Relaxed structures from a DFT study of gaseous Zr(CF3)(OMe)3; name: trimethoxo(trifluoromethyl)zirconium

They can include metastable forms and fragments. An ion may have rearranged or come apart. Learned potentials proposed many of the starting structures.

The neutral form of Zr(CF3)(OMe)3 (4 C, 3 F, 9 H, 3 O and 1 Zr atoms, singlet), relaxed in ωB97X-D3(BJ):
20
pbc="F F F"
Zr -0.121 0.055 0.097
F -2.008 2.209 1.366
C -1.83 0.853 1.461
F -3.055 0.304 1.182
F -1.615 0.606 2.793
C 2.675 1.506 1.114
O 1.459 0.925 0.731
H 2.511 2.21 1.946
H 3.388 0.732 1.445
H 3.122 2.06 0.271
C -0.88 0.9 -3.012
O -0.62 0.572 -1.675
H -0.083 1.549 -3.414
H -0.938 -0.012 -3.631
H -1.84 1.437 -3.089
C -0.029 -3.231 0.486
O -0.117 -1.837 0.369
H -0.173 -3.713 -0.496
H 0.959 -3.525 0.881
H -0.806 -3.601 1.175

The cation of Zr(CF3)(OMe)3 (4 C, 3 F, 9 H, 3 O and 1 Zr atoms, charge +1, doublet), relaxed in ωB97X-D3(BJ):
20
pbc="F F F"
Zr -0.336 0.236 0.082
F -1.829 1.328 -0.477
C -1.472 0.561 2.275
F -2.273 -0.269 2.818
F -1.411 1.613 2.99
C 2.462 1.564 1.228
O 1.245 1.045 0.72
H 2.249 2.373 1.943
H 3.03 0.767 1.731
H 3.06 1.968 0.397
C -0.365 0.799 -3.173
O 0.264 0.222 -2.104
H 0.396 1.261 -3.835
H -0.735 -0.058 -3.794
H -1.197 1.466 -2.9
C -0.618 -3.036 0.429
O -0.545 -1.634 0.236
H -0.895 -3.522 -0.519
H 0.356 -3.42 0.767
H -1.385 -3.264 1.185

The anion of Zr(CF3)(OMe)3 (4 C, 3 F, 9 H, 3 O and 1 Zr atoms, charge -1, doublet), relaxed in ωB97X-D3(BJ):
20
pbc="F F F"
Zr -0.286 0.285 0.104
F 1.306 -2.588 0.339
C 1.268 -1.456 -0.46
F 2.577 -0.956 -0.355
F 1.242 -1.979 -1.744
C 1.311 -0.285 2.923
O 0.355 0.015 1.969
H 2.021 -1.056 2.564
H 0.842 -0.67 3.853
H 1.905 0.611 3.203
C 1.07 1.303 -2.713
O 0.198 1.05 -1.67
H 0.524 1.418 -3.673
H 1.803 0.483 -2.844
H 1.643 2.24 -2.549
C -3.584 0.308 0.208
O -2.243 0.63 0.284
H -3.786 -0.722 0.569
H -4.199 0.997 0.825
H -3.968 0.37 -0.832

The neutral form of Zr(CF3)(OMe)2 (3 C, 3 F, 6 H, 2 O and 1 Zr atoms, doublet), relaxed in ωB97X-D3(BJ):
15
pbc="F F F"
Zr 0 0.084 0.465
F 0.083 2.835 2.245
C -0.65 1.778 1.881
F -1.855 1.934 2.436
F -0.038 0.632 2.693
C -2.331 -1.918 -0.774
O -1.384 -1.071 -0.182
H -1.867 -2.53 -1.566
H -2.764 -2.595 -0.018
H -3.147 -1.326 -1.222
C 2.831 0.439 -1.22
O 1.668 0.321 -0.447
H 3.725 0.333 -0.583
H 2.866 1.426 -1.71
H 2.862 -0.342 -1.999

The cation of Zr(CF3)(OMe)2 (3 C, 3 F, 6 H, 2 O and 1 Zr atoms, charge +1, singlet), relaxed in ωB97X-D3(BJ):
15
pbc="F F F"
Zr 0.519 -0.082 0.849
F -1.944 -0.765 3.079
C -1.699 -0.522 1.86
F -2.773 -0.534 1.184
F 1.766 -0.167 2.276
C 0.756 -2.453 -1.42
O 0.575 -1.489 -0.386
H 1.737 -2.935 -1.299
H 0.698 -1.957 -2.399
H -0.037 -3.211 -1.342
C 0.073 2.883 -0.51
O 0.188 1.62 0.14
H 0.957 3.044 -1.144
H -0.832 2.89 -1.134
H 0.014 3.677 0.248

The anion of Zr(CF3)(OMe)2 (3 C, 3 F, 6 H, 2 O and 1 Zr atoms, charge -1, singlet), relaxed in ωB97X-D3(BJ):
15
pbc="F F F"
Zr -0.044 0.069 1.186
F -0.857 2.011 -1.021
C -0.788 1.833 0.378
F -1.286 3.021 0.9
F -0.071 0.097 3.154
C -2.077 -1.716 -0.509
O -1.099 -1.463 0.446
H -2.943 -2.249 -0.063
H -2.461 -0.782 -0.965
H -1.686 -2.355 -1.328
C 2.682 0.322 -0.46
O 1.802 -0.223 0.468
H 3.653 0.578 0.012
H 2.28 1.249 -0.915
H 2.896 -0.392 -1.283
